Y6InBiO2 (Fm-3m)

This crystal was derived from Y3InO (Pm-3m; itself a constructed crystal) by replacing 50% of the In by Bi in an ordered pattern.

We optimised the atoms and lattice with plane-wave r2SCAN in our DFT code, keeping the symmetry. For comparison we relaxed it with the hybrid HSE06 (our DFT code) and PBEsol (our DFT code).

Computing times, on virtual CPUs of a shared AMD EPYC server
Method | k-points | One run
r2SCAN (our DFT code) | 6×6×6 | 27 s on 1 CPU
r2SCAN (VASP) | 6×6×6 | not given
PBEsol (our DFT code) | 6×6×6 | 16 s on 1 CPU
MS-B86bl (VASP) | 6×6×6 | not given
TPSS (VASP) | 6×6×6 | not given
HSE06 (our DFT code) | 6×6×6 | 30 s on 8 CPUs
HSE12s (our DFT code) | 6×6×6 | 33 s on 8 CPUs
One run is the wall time to compute the 10-atom cell from scratch, at fixed geometry with those k-points, plus any analysis of its bands, orbitals and charges, which differs between methods.

HSE06 tends to make a metal's bands too wide and its moments too large, so a GGA is often nearer to measurement. The density of states is a broadened average over interpolated bands, and can be 20% or more from the value at the Fermi level itself.

Property | r2SCAN | HSE06 | PBEsol
Formation energy (eV/atom) | −1.526 | −1.437 | −1.492
Volume per atom (Å³) | 21.93 | 21.81 | 21.25
Bulk modulus (GPa) | n/a | 84 | 86
Density of states within 0.4 eV of E_F (states/eV per atom) | 0.83 | 0.74 | 0.82
Shear modulus (GPa) | n/a | n/a | 31

It has no band gap in r2SCAN, and the states at the Fermi level are mainly Y d. It has none in HSE06 or HSE12s either. The machine-learned potential MACE-MPA-0 disagrees on the bulk modulus, giving 58 GPa.

At 0 K, r2SCAN finds no imaginary vibration at the zone centre, though the machine-learned potential MACE-MPA-0 finds a vibration that is very soft or unstable. Its r2SCAN energy of mixing from Y3InO and Y3BiO in the Pm-3m structure is +4 meV/atom.

The crystal is cubic (Fm-3m). Its primitive cell in extended XYZ format, in Å:
10
Lattice="4.7866 0 4.7866 0 4.7866 4.7866 0 -4.7866 4.7866" pbc="T T T"
O 2.393 -2.393 7.18
O 2.393 2.393 7.18
Y 0 2.393 2.393
Y 0 -2.393 2.393
Y 2.393 0 2.393
Y 2.393 0 7.18
Y 2.393 -2.393 4.787
Y 2.393 2.393 4.787
Bi 0 0 0
In 0 0 4.787